Computed properties of La3O4At (P4/mmm)

The starting structure is a guess, made by putting other elements into another crystal's structure, with its cell estimated from like compounds, by learned potentials and a fit to DFT's volumes.

Method
The geometry is from HSE06 (VASP, 520 eV cutoff) under symmetry constraints. Values from r2SCAN (VASP) and the machine-learned potential PET-MAD-S 1.6 follow a separate relaxation.

Computing times, on virtual CPUs of a shared Intel Xeon server
Method | k-points | One run
HSE06 (VASP) | 3×3×2 | 4.5 min on 6 CPUs
r2SCAN (VASP) | 6×6×3 | 4.2 min on 1 CPU
r2SCAN+rVV10 (VASP) | 6×6×3 | 5.4 min on 1 CPU
LC-ωPBE (VASP) | 3×3×2 | 3.7 min on 4 CPUs
HSE06+BSE (VASP) | 7×7×3 | 23 min on 16 CPUs
PET-MAD-S 1.6 | n/a | under 1 s on 1 CPU
One run is the wall time to compute the 8-atom cell from scratch, at fixed geometry with those k-points, plus any analysis of its bands, orbitals and charges, which differs between methods. Semilocal runs correct the energies, forces and stresses of HSE06 (VASP) for a coarse k-mesh, and a single run's time leaves them out. The time of a method with +BSE in its name includes its semilocal bands and screening, but not the run whose gap it borrows.

Spin-orbit coupling splits the 6p bands of At by 2 eV or more, so the gaps, masses and densities of states of a method without it are rough. Optical values are for the mean permittivity over polarisations, from direct transitions, broadened by 0.1 eV or more, and lack excitons, local fields and phonons. They have a k-mesh of their own (12×12×6), which can leave them a few per cent off. For HSE06 they come from its own bands, often on a coarser mesh. The onset of absorption is not the band gap. In tests on known crystals, it was typically 23% too low in PBEsol and 8% too low in r2SCAN, but 9% too high with the hybrid HSE06. The HSE06 k-mesh is coarse, which can put its gap about 0.1 eV off.

Structure
data_La3O4At
_symmetry_space_group_name_H-M 'P4/mmm'
_symmetry_Int_Tables_number 123
_cell_length_a 4.146
_cell_length_b 4.146
_cell_length_c 9.973
_cell_angle_alpha 90
_cell_angle_beta 90
_cell_angle_gamma 90
loop_
_atom_site_label
_atom_site_fract_x
_atom_site_fract_y
_atom_site_fract_z
O1 0 0.5 0.1475
La1 0 0 0
La2 0.5 0.5 0.2469
At1 0 0 0.5

Properties
Property | Method and value
Band gap (eV) | HSE06 gives 3.95, r2SCAN gives 3.33
Formation energy (eV/atom) | HSE06 gives −3.398, r2SCAN gives −3.523
Volume per atom (Å³) | HSE06 gives 21.43, r2SCAN gives 21.45, PET-MAD-S 1.6 gives 21.29
Onset of strong absorption (10 per μm), in eV | HSE06 gives 4.38, r2SCAN gives 4.43

In HSE06 the gap is indirect; the valence edge is mainly At p; the conduction edge is mainly At s and La d. LC-ωPBE typically makes a semiconductor's gap 4.5 eV too wide. The hybrid LC-ωPBE in the program VASP disagrees on the band gap, giving 8.96 eV. MGGAC in the program VASP has no result, as it failed a test of convergence. Excitons were added by the Bethe-Salpeter equation (HSE06+BSE, in VASP), on r2SCAN bands moved rigidly to the gap of HSE06. The equation's k-mesh and limited bands can put its refractive index 5% off, or 10% near the absorption edge. HSE06's gap is often 1 to 3 eV too narrow in a wide-gap crystal, and about 1 eV in a thin film, which puts the excitons too low by as much, and an index up to 15% too high. In HSE06+BSE, the mean refractive index at 589 nm is 2.27.

Stability
At 0 K, PET-MAD-S 1.6 finds no imaginary vibration in a supercell of 32 atoms.